Relaxed point defects in Cd3ZnTe4 (I-42m)

Each is one defect in a periodic cell, named by the atoms that it adds and removes. Nearby atoms may have rearranged, and its site needn't be the most stable one. Unless it was free, the lattice is the bulk crystal's, which may come from another functional.

One Te vacancy (Cd18Te23Zn6, charge +2), relaxed in r2SCAN+rVV10:
47
Lattice="3.2047 -9.614 -6.3956 3.2047 9.614 -6.3956 9.614 -3.2047 6.3956" pbc="T T T"
Cd 6.434 -3.275 -9.585
Te 4.882 -1.527 -8.009
Te 7.934 -4.931 -7.937
Te 11.245 -1.53 -7.874
Te 4.897 4.845 -7.889
Zn 6.379 -6.442 -6.448
Cd 9.578 -3.283 -6.4
Zn 6.019 -0.383 -6.026
Te 7.965 -7.865 -4.886
Te 11.311 -4.88 -4.868
Te 4.963 -4.834 -4.903
Te 14.297 -1.59 -4.914
Te 7.976 -1.535 -4.851
Te 4.87 1.569 -4.853
Te 4.825 7.882 -4.921
Te 11.328 1.474 -4.84
Te 7.883 4.903 -4.845
Cd 6.773 -9.952 -3.589
Cd 2.873 -6.038 -3.61
Cd 9.687 -6.424 -3.186
Cd 12.748 -3.175 -3.179
Cd 3.176 0.01 -3.205
Cd 9.587 0.037 -3.156
Cd 6.449 3.165 -3.154
Cd 12.845 3.202 -3.164
Cd 9.597 6.42 -3.159
Cd 6.404 -3.161 -3.146
Te 8.165 -4.683 -1.585
Te 1.66 1.688 -1.561
Te 11.163 -8.109 -1.536
Te 11.106 -1.668 -1.527
Te 4.726 -1.635 -1.529
Te 8.115 1.696 -1.493
Te 11.13 4.715 -1.548
Zn 3.227 -3.185 -0.055
Zn 9.633 -9.605 -0.048
Cd 12.816 -6.39 -0.037
Zn 9.627 -3.184 0.032
Cd 6.439 0.012 0
Cd 12.757 -0.014 -0.013
Zn 9.642 3.219 0.02
Cd 6.804 -6.021 0.391
Te 11.14 -4.742 1.531
Te 8.066 -1.698 1.543
Te 11.142 1.684 1.532
Cd 9.61 -0.004 3.158
Cd 9.618 -3.2 6.315

One Te vacancy (Cd18Te23Zn6, charge -3, atomic moments summing to 0.5 μB), relaxed in r2SCAN+rVV10:
47
Lattice="3.2047 -9.614 -6.3956 3.2047 9.614 -6.3956 9.614 -3.2047 6.3956" pbc="T T T"
Cd 6.408 -0.014 -12.64
Cd 6.455 -3.082 -9.672
Cd 6.774 1.983 -8.49
Te 7.922 -4.842 -7.978
Te 11.231 -1.367 -8.036
Te 5.123 4.734 -8.015
Te 4.767 -1.638 -7.908
Zn 6.183 0.292 -6.64
Cd 9.579 -3.059 -6.498
Cd 3.268 3.299 -6.465
Zn 6.403 -6.313 -6.341
Cd 3.253 -3.407 -6.3
Zn 12.83 -0.116 -6.299
Zn 6.367 6.36 -6.316
Te 7.826 -1.324 -5.058
Te 11.278 -4.795 -4.956
Te 11.281 1.598 -4.976
Te 8.067 4.753 -5.022
Te 7.978 -7.916 -4.918
Te 4.733 1.548 -4.759
Te 4.807 -5.081 -4.661
Te 14.525 -1.405 -4.684
Te 5.073 8.082 -4.741
Cd 6.424 -3.166 -3.387
Cd 12.891 -3.182 -3.264
Cd 9.644 0.018 -3.331
Cd 6.434 3.272 -3.283
Cd 9.616 -6.339 -3.241
Cd 12.899 3.052 -3.167
Cd 9.508 6.395 -3.225
Cd 3.112 -0.034 -3.103
Cd 6.131 -8.834 -2.803
Te 8.085 -4.65 -1.595
Te 11.17 -1.637 -1.585
Te 8.117 1.699 -1.594
Te 11.21 4.757 -1.567
Te 11.08 -8.109 -1.535
Te 4.742 -1.725 -1.543
Te 1.632 1.715 -1.472
Cd 6.189 -6.844 -0.665
Zn 9.65 -3.211 -0.056
Cd 6.422 0.001 -0.054
Zn 9.624 3.265 -0.059
Te 11.143 -4.781 1.519
Te 8.102 -1.699 1.516
Te 11.136 1.731 1.503
Cd 9.604 0.025 3.193

One interstitial Te atom (Cd18Te25Zn6, charge -2), loosely relaxed in r2SCAN+rVV10:
49
Lattice="3.2047 -9.614 -6.3956 3.2047 9.614 -6.3956 9.614 -3.2047 6.3956" pbc="T T T"
Cd 6.373 -3.121 -9.695
Cd 6.431 3.161 -9.548
Te 7.858 -4.763 -7.99
Te 4.944 -1.473 -7.905
Te 8.038 1.516 -7.903
Te 4.876 4.87 -7.89
Te 11.094 -1.734 -7.505
Zn 6.014 -6.084 -6.633
Zn 6.477 0.036 -6.383
Zn 6.375 6.398 -6.332
Cd 3.361 -3.045 -6.174
Cd 9.442 -3.389 -6.06
Te 7.436 -7.653 -5.287
Te 14.415 -1.532 -4.89
Te 4.927 1.57 -4.851
Te 4.918 8.019 -4.862
Te 11.318 1.523 -4.814
Te 7.965 4.949 -4.799
Te 11.269 -5.085 -4.735
Te 4.883 -4.766 -4.677
Te 7.83 -1.51 -4.698
Te 9.576 -9.685 -3.575
Cd 9.477 -6.816 -3.342
Cd 12.907 -3.28 -3.322
Cd 6.634 -9.593 -3.198
Cd 9.63 -0.004 -3.151
Cd 12.811 3.237 -3.161
Cd 3.259 0.149 -3.074
Cd 6.411 3.271 -3.14
Cd 6.464 -3.221 -2.941
Te 11.285 -1.74 -1.651
Te 1.469 1.837 -1.741
Te 8.209 -4.978 -1.644
Te 11.106 4.816 -1.564
Te 8.075 1.685 -1.505
Te 4.681 -1.664 -1.45
Te 11.366 -7.904 -1.238
Zn 9.967 -3.577 -0.254
Zn 9.662 -9.585 -0.05
Cd 0.073 0.046 -0.083
Cd 12.776 -0.008 0.022
Zn 9.623 3.25 -0.03
Cd 6.443 -6.366 0.069
Cd 6.358 0.033 0.056
Te 8.376 -2.118 1.003
Te 11.072 1.675 1.523
Te 11.271 -4.7 1.704
Cd 9.266 -0.09 2.916
Cd 6.481 -2.959 3.131

One interstitial Te atom (Cd18Te25Zn6, charge -1, atomic moments summing to 0.6 μB), loosely relaxed in r2SCAN+rVV10:
49
Lattice="3.2047 -9.614 -6.3956 3.2047 9.614 -6.3956 9.614 -3.2047 6.3956" pbc="T T T"
Cd 6.388 -3.151 -9.654
Cd 6.417 3.161 -9.516
Te 7.896 -4.787 -7.95
Te 4.922 -1.497 -7.908
Te 7.974 1.506 -7.855
Te 4.88 4.878 -7.872
Te 11.193 -1.636 -7.649
Zn 6.05 -6.064 -6.593
Zn 6.41 0.023 -6.35
Cd 3.309 -3.135 -6.291
Cd 9.636 3.227 -6.337
Zn 6.384 6.414 -6.327
Cd 9.53 -3.29 -6.169
Te 7.398 -7.58 -5.033
Te 11.256 -5.018 -4.766
Te 7.86 -1.517 -4.75
Te 14.391 -1.533 -4.846
Te 11.327 1.524 -4.82
Te 4.889 1.564 -4.832
Te 7.967 4.948 -4.822
Te 4.908 7.993 -4.845
Te 4.831 -4.768 -4.698
Cd 9.525 -6.724 -3.297
Cd 12.87 -3.263 -3.266
Cd 6.531 -9.599 -3.168
Cd 9.648 -0.028 -3.189
Cd 6.396 3.284 -3.187
Cd 3.206 0.116 -3.12
Cd 12.796 3.219 -3.126
Cd 6.485 -3.233 -3.021
Te 8.199 -4.902 -1.574
Te 11.237 -1.725 -1.591
Te 1.546 1.797 -1.629
Te 8.149 1.753 -1.589
Te 4.667 -1.696 -1.529
Te 11.122 4.786 -1.507
Te 11.284 -8.003 -1.341
Cd 6.347 0.112 -0.287
Zn 9.983 -3.573 -0.192
Zn 9.664 -9.597 0.016
Cd 0.047 0.036 -0.025
Cd 12.781 0.006 0.031
Zn 9.639 3.253 0.028
Te 8.469 -2.171 1.307
Te 11.083 1.668 1.555
Te 11.283 -4.802 1.676
Te 6.37 -0.049 2.384
Cd 9.364 -0.07 3.026
Cd 6.46 -3.037 3.176

Cd in place of one Te atom (Cd19Te23Zn6, charge +2), relaxed in r2SCAN+rVV10:
48
Lattice="3.2047 -9.614 -6.3956 3.2047 9.614 -6.3956 9.614 -3.2047 6.3956" pbc="T T T"
Cd 6.435 -3.275 -9.615
Cd 7.204 0.793 -8.557
Te 4.835 -1.588 -7.979
Te 7.93 -4.925 -7.944
Te 11.223 -1.521 -7.897
Te 4.923 4.832 -7.907
Zn 6.396 -6.435 -6.433
Cd 9.584 -3.278 -6.406
Zn 6.083 -0.305 -6.109
Te 7.947 -7.885 -4.873
Te 4.948 -4.871 -4.874
Te 11.306 -4.888 -4.876
Te 14.301 -1.555 -4.921
Te 7.971 -1.517 -4.877
Te 4.87 1.573 -4.874
Te 4.849 7.902 -4.918
Te 11.315 1.484 -4.839
Te 7.889 4.897 -4.843
Cd 6.571 -9.749 -3.399
Cd 3.094 -6.275 -3.392
Cd 9.663 -6.418 -3.202
Cd 12.762 -3.182 -3.209
Cd 6.388 -3.145 -3.178
Cd 3.186 0.013 -3.209
Cd 9.581 0.036 -3.155
Cd 6.441 3.162 -3.161
Cd 9.593 6.434 -3.172
Te 11.14 -8.117 -1.558
Te 8.15 -4.667 -1.605
Te 1.672 1.687 -1.552
Te 11.129 4.713 -1.565
Te 11.126 -1.666 -1.544
Te 4.722 -1.635 -1.531
Te 8.093 1.684 -1.489
Zn 9.591 -9.588 -0.062
Zn 3.242 -3.203 -0.056
Cd 12.751 -6.472 0.045
Zn 9.627 -3.173 0.001
Cd 6.422 -0.001 0.021
Cd 12.765 0.009 -0.024
Zn 9.631 3.221 -0.001
Cd 6.784 -6.035 0.349
Te 11.13 -4.722 1.529
Te 8.078 -1.7 1.538
Te 11.127 1.684 1.521
Cd 9.659 -6.425 3.224
Cd 9.619 -0.013 3.165
Cd 9.604 -3.204 6.316

Cd in place of one Te atom (Cd19Te23Zn6, charge -2), relaxed in r2SCAN+rVV10:
48
Lattice="3.2047 -9.614 -6.3956 3.2047 9.614 -6.3956 9.614 -3.2047 6.3956" pbc="T T T"
Cd 6.407 -3.122 -9.628
Te 10.96 -1.224 -8.114
Te 7.967 -4.829 -8.011
Te 5.258 4.559 -8.01
Te 4.768 -1.602 -7.916
Cd 7.852 1.53 -7.409
Cd 9.579 -3.06 -6.468
Zn 12.638 -0.033 -6.469
Zn 6.458 -6.298 -6.435
Zn 6.212 0.019 -6.371
Cd 3.34 3.243 -6.416
Zn 6.452 6.243 -6.34
Te 8.005 -7.865 -4.964
Te 11.296 -4.801 -4.971
Te 14.242 -1.544 -4.984
Te 4.895 -4.853 -4.872
Te 4.937 7.913 -4.924
Te 7.843 -1.551 -4.819
Te 11.391 1.528 -4.758
Te 8.084 4.838 -4.837
Te 4.736 1.481 -4.692
Cd 3.702 -7.076 -3.493
Cd 5.847 -8.939 -3.442
Cd 9.66 -6.343 -3.265
Cd 6.448 3.2 -3.256
Cd 12.817 -3.189 -3.2
Cd 9.618 -0.041 -3.244
Cd 6.448 -3.267 -3.115
Cd 9.429 6.552 -3.087
Cd 3.117 -0.02 -3.005
Cd 13.033 2.989 -3.028
Te 11.137 4.691 -1.661
Te 11.057 -8.124 -1.57
Te 8.281 -4.651 -1.493
Te 4.732 -1.74 -1.464
Te 11.193 -1.63 -1.49
Te 8.113 1.662 -1.549
Te 1.598 1.731 -1.426
Cd 6.595 -6.511 -0.206
Cd 12.723 -6.473 -0.005
Cd 6.451 -0.033 -0.017
Zn 9.634 3.24 -0.049
Cd 12.735 6.305 -0.004
Zn 9.719 -3.154 0.099
Te 11.17 1.708 1.482
Te 11.146 -4.775 1.642
Te 8.085 -1.694 1.599
Cd 9.639 0.044 3.183

Cd in place of one Te atom (Cd19Te23Zn6, charge -4), relaxed in r2SCAN+rVV10:
48
Lattice="3.2047 -9.614 -6.3956 3.2047 9.614 -6.3956 9.614 -3.2047 6.3956" pbc="T T T"
Cd 6.363 -0.021 -12.622
Cd 6.393 -3.058 -9.628
Cd 7.054 0.619 -8.716
Te 7.896 -4.849 -7.964
Te 11.336 -1.661 -7.984
Te 4.875 -1.484 -7.854
Te 4.781 4.972 -7.948
Cd 8.821 2.49 -7.167
Zn 6.397 -6.39 -6.398
Cd 9.597 -3.189 -6.402
Cd 3.26 3.222 -6.375
Zn 12.704 -0.136 -6.317
Zn 6.315 6.365 -6.304
Zn 7.156 0.72 -6.074
Te 7.984 -7.944 -4.969
Te 4.859 -4.824 -4.951
Te 11.145 1.59 -5.047
Te 8.003 4.74 -5.045
Te 11.31 -4.88 -4.866
Te 7.938 -1.594 -4.779
Te 14.428 -1.351 -4.777
Te 4.828 1.505 -4.779
Te 5.027 8.04 -4.77
Cd 12.938 -3.181 -3.252
Cd 9.751 -0.035 -3.277
Cd 12.678 3.119 -3.304
Cd 6.41 3.299 -3.263
Cd 9.547 6.278 -3.319
Cd 9.537 -6.349 -3.212
Cd 3.151 -0.032 -3.151
Cd 6.492 -3.351 -3.14
Cd 3.719 -6.251 -2.679
Cd 6.602 -9.035 -2.617
Te 10.992 -8.169 -1.569
Te 8.132 1.672 -1.623
Te 4.712 -1.762 -1.543
Te 11.206 -1.693 -1.523
Te 1.608 1.664 -1.494
Te 11.145 4.741 -1.524
Te 8.008 -4.9 -1.376
Cd 12.739 -6.439 -0.165
Zn 9.606 -3.268 -0.108
Cd 6.426 -0.017 -0.108
Zn 9.6 3.192 -0.027
Te 11.109 -4.764 1.521
Te 8.089 -1.716 1.479
Te 11.123 1.686 1.549
Cd 9.558 -0.009 3.199

Cd in place of one Te atom (Cd19Te23Zn6, charge -1, atomic moments summing to 0.5 μB), relaxed in r2SCAN+rVV10:
48
Lattice="3.2047 -9.614 -6.3956 3.2047 9.614 -6.3956 9.614 -3.2047 6.3956" pbc="T T T"
Cd 6.407 -3.14 -9.626
Te 10.975 -1.2 -8.112
Te 5.228 4.54 -8.064
Te 7.967 -4.824 -7.995
Te 4.882 -1.496 -7.913
Cd 7.902 1.535 -7.426
Cd 9.631 -3.081 -6.492
Zn 12.697 -0.007 -6.503
Cd 3.306 3.244 -6.45
Zn 6.469 -6.317 -6.439
Zn 6.414 6.254 -6.435
Cd 9.705 3.19 -6.273
Zn 6.317 -0.044 -6.191
Te 14.259 -1.533 -4.988
Te 4.885 7.877 -4.987
Te 7.97 -7.887 -4.939
Te 4.897 -4.849 -4.91
Te 11.294 -4.809 -4.937
Te 7.915 -1.605 -4.771
Te 11.395 1.485 -4.753
Te 7.988 4.93 -4.783
Te 4.779 1.514 -4.732
Cd 5.798 -9.054 -3.509
Cd 3.732 -7.052 -3.532
Cd 9.631 -6.356 -3.256
Cd 12.828 -3.176 -3.207
Cd 9.628 -0.038 -3.186
Cd 6.442 3.198 -3.211
Cd 6.409 -3.293 -3.111
Cd 3.128 -0.018 -3.07
Cd 13.024 3.021 -3.062
Cd 9.476 6.593 -3.08
Te 11.118 4.686 -1.673
Te 11.11 -8.084 -1.579
Te 8.159 -4.748 -1.466
Te 4.724 -1.722 -1.495
Te 11.168 -1.684 -1.48
Te 1.628 1.722 -1.463
Te 8.108 1.666 -1.529
Cd 12.723 6.327 -0.052
Cd 12.786 -6.404 -0.041
Cd 6.426 -0.026 -0.009
Zn 9.627 3.245 -0.031
Zn 9.649 -3.207 0.067
Te 11.174 1.705 1.476
Te 11.143 -4.774 1.6
Te 8.088 -1.686 1.576
Cd 9.649 0.035 3.172

Cd in place of one Te atom (Cd19Te23Zn6, charge -3, atomic moments summing to 0.5 μB), relaxed in r2SCAN+rVV10:
48
Lattice="3.2047 -9.614 -6.3956 3.2047 9.614 -6.3956 9.614 -3.2047 6.3956" pbc="T T T"
Cd 6.363 -0.008 -12.678
Cd 6.373 -3.076 -9.654
Cd 6.976 0.476 -8.573
Te 11.211 -1.528 -8.096
Te 7.922 -4.809 -7.993
Te 4.952 4.866 -7.961
Te 4.825 -1.566 -7.848
Cd 8.878 2.417 -6.988
Zn 6.425 -6.342 -6.444
Cd 9.604 -3.126 -6.436
Zn 12.668 -0.113 -6.406
Cd 3.289 3.216 -6.403
Zn 6.327 6.393 -6.263
Zn 7.099 0.688 -5.959
Te 8.032 -7.865 -5.012
Te 11.187 1.563 -4.995
Te 8.006 4.748 -5.045
Te 4.897 -4.831 -4.908
Te 11.318 -4.825 -4.91
Te 14.353 -1.386 -4.861
Te 4.995 8.093 -4.751
Te 7.943 -1.596 -4.739
Te 4.817 1.51 -4.745
Cd 9.527 6.317 -3.288
Cd 9.574 -6.279 -3.225
Cd 12.933 -3.195 -3.229
Cd 9.763 -0.054 -3.234
Cd 12.762 3.058 -3.234
Cd 6.429 3.29 -3.249
Cd 6.487 -3.325 -3.078
Cd 3.141 -0.049 -3.13
Cd 3.648 -6.519 -2.974
Cd 6.528 -8.782 -2.759
Te 10.999 -8.154 -1.605
Te 8.141 1.675 -1.611
Te 11.158 4.735 -1.559
Te 4.704 -1.744 -1.508
Te 11.211 -1.72 -1.495
Te 1.625 1.697 -1.502
Te 8.006 -4.908 -1.361
Cd 12.691 -6.497 -0.085
Zn 9.589 -3.276 -0.069
Cd 6.449 -0.025 -0.095
Zn 9.609 3.216 -0.035
Te 8.089 -1.716 1.501
Te 11.143 1.686 1.502
Te 11.101 -4.779 1.552
Cd 9.583 0.009 3.175

Zn in place of one Te atom (Cd18Te23Zn7, charge +2), relaxed in r2SCAN+rVV10:
48
Lattice="3.2047 -9.614 -6.3956 3.2047 9.614 -6.3956 9.614 -3.2047 6.3956" pbc="T T T"
Cd 6.417 -3.236 -9.573
Te 4.874 -1.512 -7.963
Te 7.916 -4.898 -7.917
Te 11.279 -1.53 -7.862
Te 4.853 4.879 -7.915
Zn 7.171 2.166 -7.214
Zn 6.389 -6.425 -6.413
Cd 3.218 -3.216 -6.38
Cd 9.57 -3.242 -6.392
Zn 6.153 -0.203 -6.167
Te 7.979 -7.867 -4.882
Te 11.28 -4.857 -4.854
Te 7.961 -1.482 -4.868
Te 11.272 1.483 -4.886
Te 7.863 4.905 -4.861
Te 4.827 7.918 -4.895
Te 4.935 -4.886 -4.844
Te 14.341 -1.549 -4.846
Te 4.84 1.591 -4.841
Cd 6.766 -9.915 -3.54
Cd 3.116 -6.289 -3.311
Cd 9.672 -6.411 -3.166
Cd 12.766 -3.177 -3.182
Cd 6.405 -3.149 -3.193
Cd 3.142 -0.027 -3.176
Cd 9.602 0.029 -3.152
Cd 9.619 6.399 -3.158
Cd 6.423 3.197 -3.131
Te 8.107 -4.697 -1.58
Te 1.669 1.706 -1.551
Te 11.166 -8.096 -1.521
Te 4.727 -1.651 -1.533
Te 11.103 -1.682 -1.519
Te 8.111 1.704 -1.505
Te 11.142 4.711 -1.524
Zn 3.183 -3.17 -0.054
Zn 9.658 -9.595 -0.009
Zn 9.598 -3.201 0.021
Cd 6.437 0.012 -0.016
Cd 12.718 0.029 -0.007
Zn 9.602 3.243 0.036
Cd 6.586 -6.196 0.174
Te 11.131 -4.743 1.517
Te 8.059 -1.702 1.537
Te 11.111 1.714 1.553
Cd 9.579 -6.405 3.16
Cd 9.593 -0.006 3.165
Cd 9.607 -3.171 6.342

Zn in place of one Te atom (Cd18Te23Zn7, charge +4), relaxed in r2SCAN+rVV10:
48
Lattice="3.2047 -9.614 -6.3956 3.2047 9.614 -6.3956 9.614 -3.2047 6.3956" pbc="T T T"
Cd 6.486 -3.297 -9.611
Te 4.914 -1.571 -8.05
Te 7.929 -4.943 -7.928
Te 11.226 -1.544 -7.867
Te 4.882 4.854 -7.947
Cd 3.292 -3.286 -6.499
Zn 6.418 -6.478 -6.429
Cd 9.606 -3.337 -6.4
Zn 6.074 -0.432 -6.108
Zn 6.033 3.545 -6.02
Te 7.978 -7.882 -4.87
Te 5 -4.876 -4.9
Te 11.323 -4.923 -4.887
Te 8.001 -1.558 -4.902
Te 14.289 -1.625 -4.941
Te 11.323 1.416 -4.879
Te 4.872 1.534 -4.884
Te 4.849 7.883 -4.934
Te 7.911 4.895 -4.849
Cd 2.915 -6.113 -3.663
Cd 6.796 -9.965 -3.598
Cd 9.714 -6.452 -3.19
Cd 6.463 -3.199 -3.208
Cd 12.793 -3.248 -3.227
Cd 9.601 -0.029 -3.198
Cd 3.005 -0.146 -3.038
Cd 6.473 3.105 -2.974
Te 11.181 -8.144 -1.564
Te 8.174 -4.714 -1.615
Te 11.109 -1.759 -1.604
Te 4.827 -1.635 -1.579
Te 1.656 1.728 -1.575
Te 8.2 1.617 -1.482
Te 11.199 4.666 -1.509
Zn 9.66 -9.627 -0.087
Zn 3.252 -3.057 -0.111
Cd 0.052 0.026 -0.068
Cd 12.552 -0.035 -0.056
Zn 9.646 -3.237 -0.01
Cd 6.437 0.046 0.022
Zn 9.65 3.193 0.033
Cd 6.823 -6.085 0.307
Te 11.238 -4.771 1.431
Te 8.067 -1.752 1.47
Te 11.136 1.68 1.562
Cd 9.512 -6.282 3.004
Cd 9.566 -0.047 3.104
Cd 6.615 -3.048 3.433

Zn in place of one Te atom (Cd18Te23Zn7, charge -2), relaxed in r2SCAN+rVV10:
48
Lattice="3.2047 -9.614 -6.3956 3.2047 9.614 -6.3956 9.614 -3.2047 6.3956" pbc="T T T"
Cd 6.882 2.525 -9.768
Cd 6.416 -3.104 -9.632
Te 10.992 -1.233 -8.099
Te 7.962 -4.823 -8.001
Te 5.23 4.577 -8.008
Te 4.809 -1.571 -7.898
Zn 7.851 1.498 -7.454
Cd 9.583 -3.059 -6.459
Zn 6.45 -6.303 -6.432
Zn 12.672 -0.031 -6.449
Zn 6.302 0.116 -6.42
Cd 3.321 3.235 -6.419
Zn 6.439 6.27 -6.343
Te 7.988 -7.873 -4.951
Te 11.29 -4.808 -4.96
Te 14.267 -1.546 -4.957
Te 8.075 4.833 -4.867
Te 4.958 7.954 -4.898
Te 4.875 -4.893 -4.847
Te 7.847 -1.529 -4.836
Te 11.377 1.527 -4.773
Te 4.77 1.497 -4.719
Cd 5.877 -8.904 -3.326
Cd 9.643 -6.342 -3.253
Cd 6.449 3.222 -3.251
Cd 12.824 -3.204 -3.195
Cd 9.629 -0.05 -3.239
Cd 6.448 -3.266 -3.144
Cd 13.017 3.002 -3.054
Cd 9.437 6.541 -3.114
Cd 3.136 -0.019 -3.05
Te 11.141 4.7 -1.654
Te 11.078 -8.115 -1.567
Te 8.113 1.665 -1.553
Te 8.203 -4.704 -1.48
Te 4.732 -1.736 -1.484
Te 11.174 -1.658 -1.485
Te 1.618 1.721 -1.452
Cd 6.481 -6.626 -0.241
Cd 12.762 -6.468 -0.006
Cd 6.438 -0.026 -0.023
Zn 9.63 3.24 -0.048
Cd 12.751 6.315 -0.001
Zn 9.668 -3.193 0.076
Te 11.175 1.717 1.483
Te 11.145 -4.777 1.619
Te 8.086 -1.687 1.588
Cd 9.646 0.043 3.179

Zn in place of one Te atom (Cd18Te23Zn7, charge -4), relaxed in r2SCAN+rVV10:
48
Lattice="3.2047 -9.614 -6.3956 3.2047 9.614 -6.3956 9.614 -3.2047 6.3956" pbc="T T T"
Cd 6.393 -0.083 -12.683
Cd 6.43 -3.142 -9.648
Cd 6.805 2.831 -9.569
Cd 8.647 0.714 -8.838
Te 11.099 -1.366 -8.055
Te 7.962 -4.898 -7.98
Te 4.956 4.964 -8.014
Te 4.882 -1.554 -7.905
Zn 7.089 2.237 -7.093
Cd 9.632 2.659 -6.914
Zn 7.045 -0.153 -6.815
Cd 9.702 -3.195 -6.467
Zn 6.469 -6.386 -6.351
Zn 12.693 -0.113 -6.418
Cd 3.419 3.227 -6.424
Zn 6.323 6.407 -6.27
Te 8.048 4.85 -4.965
Te 11.326 -4.922 -4.874
Te 4.863 -4.827 -4.909
Te 14.33 -1.477 -4.9
Te 4.931 1.395 -4.892
Te 7.77 -8.018 -4.753
Te 7.984 -1.677 -4.782
Te 11.352 1.543 -4.823
Te 4.994 8.071 -4.72
Cd 6.423 3.228 -3.355
Cd 9.507 -6.401 -3.273
Cd 12.896 -3.203 -3.218
Cd 9.668 -0.032 -3.239
Cd 9.412 6.501 -3.188
Cd 6.383 -3.27 -3.094
Cd 3.201 0.118 -3.13
Cd 12.785 3.255 -3.116
Te 8.081 1.666 -1.586
Te 11.035 -8.097 -1.546
Te 4.698 -1.669 -1.476
Te 11.229 -1.646 -1.512
Te 1.598 1.721 -1.45
Te 11.048 4.808 -1.531
Te 8.139 -4.735 -1.448
Cd 12.746 -6.396 -0.054
Zn 9.651 -3.15 0.004
Cd 6.326 0.109 0.041
Zn 9.629 3.157 -0.031
Te 8.055 -1.651 1.532
Te 11.186 1.64 1.495
Te 11.132 -4.684 1.578
Cd 9.587 0.032 3.205

Zn in place of one Te atom (Cd18Te23Zn7, charge +3, atomic moments summing to 0.5 μB), relaxed in r2SCAN+rVV10:
48
Lattice="3.2047 -9.614 -6.3956 3.2047 9.614 -6.3956 9.614 -3.2047 6.3956" pbc="T T T"
Cd 6.44 -3.269 -9.596
Te 4.879 -1.54 -8.023
Te 7.913 -4.913 -7.918
Te 11.245 -1.55 -7.872
Te 4.911 4.826 -7.878
Zn 6.705 3.007 -6.601
Zn 6.394 -6.46 -6.437
Cd 9.589 -3.297 -6.388
Zn 6.085 -0.413 -6.093
Te 7.974 -7.872 -4.885
Te 4.971 -4.858 -4.902
Te 11.31 -4.898 -4.865
Te 14.305 -1.593 -4.91
Te 11.296 1.459 -4.878
Te 4.936 1.592 -4.909
Te 4.823 7.908 -4.916
Te 7.995 -1.54 -4.849
Te 7.876 4.937 -4.816
Cd 6.777 -9.939 -3.572
Cd 2.978 -6.149 -3.564
Cd 9.679 -6.426 -3.179
Cd 6.437 -3.194 -3.174
Cd 12.758 -3.193 -3.2
Cd 3.137 -0.049 -3.166
Cd 9.611 0.015 -3.157
Cd 6.446 3.186 -3.053
Te 8.118 -4.736 -1.566
Te 4.771 -1.64 -1.561
Te 1.678 1.704 -1.59
Te 11.158 -8.127 -1.548
Te 11.096 -1.72 -1.538
Te 8.137 1.669 -1.495
Te 11.182 4.672 -1.519
Zn 9.64 -9.617 -0.053
Cd 12.845 -6.445 -0.068
Zn 3.227 -3.099 -0.053
Zn 9.603 -3.233 0.016
Cd 6.437 0.02 0.006
Cd 12.656 -0.02 -0.011
Zn 9.625 3.208 0.027
Cd 6.61 -6.206 0.208
Te 11.185 -4.759 1.486
Te 8.066 -1.724 1.515
Te 11.125 1.69 1.551
Cd 9.59 -6.382 3.117
Cd 9.582 -0.021 3.141
Cd 6.507 -3.159 3.322
Cd 9.637 -3.172 6.31

Zn in place of one Te atom (Cd18Te23Zn7, charge -1, atomic moments summing to 0.5 μB), relaxed in r2SCAN+rVV10:
48
Lattice="3.2047 -9.614 -6.3956 3.2047 9.614 -6.3956 9.614 -3.2047 6.3956" pbc="T T T"
Cd 6.41 -3.127 -9.624
Te 11.001 -1.217 -8.111
Te 5.199 4.562 -8.055
Te 7.965 -4.816 -7.984
Te 4.92 -1.466 -7.897
Zn 7.884 1.502 -7.471
Cd 9.638 -3.079 -6.478
Zn 12.716 -0.014 -6.492
Zn 6.467 -6.321 -6.435
Cd 3.289 3.231 -6.446
Zn 6.397 6.28 -6.422
Cd 9.594 3.085 -6.342
Zn 6.415 0.048 -6.239
Te 14.291 -1.522 -4.959
Te 4.902 7.917 -4.952
Te 7.954 -7.893 -4.923
Te 4.888 -4.87 -4.899
Te 11.299 -4.813 -4.926
Te 7.92 -1.584 -4.782
Te 4.808 1.52 -4.756
Te 11.366 1.484 -4.783
Te 7.981 4.908 -4.818
Cd 5.815 -9.03 -3.41
Cd 3.728 -7.028 -3.42
Cd 9.623 -6.355 -3.249
Cd 12.844 -3.184 -3.202
Cd 9.636 -0.045 -3.177
Cd 6.435 3.211 -3.205
Cd 6.411 -3.285 -3.134
Cd 3.146 -0.016 -3.1
Cd 12.999 3.026 -3.094
Cd 9.48 6.565 -3.111
Te 11.127 4.692 -1.663
Te 11.121 -8.077 -1.573
Te 8.099 -4.79 -1.466
Te 4.721 -1.724 -1.505
Te 11.154 -1.71 -1.476
Te 1.645 1.718 -1.481
Te 8.105 1.667 -1.528
Cd 12.816 -6.394 -0.044
Zn 9.61 -3.246 0.049
Cd 6.414 -0.024 -0.01
Zn 9.627 3.244 -0.03
Cd 12.74 6.339 -0.045
Te 11.178 1.711 1.481
Te 11.144 -4.775 1.585
Te 8.087 -1.688 1.566
Cd 9.648 0.034 3.17
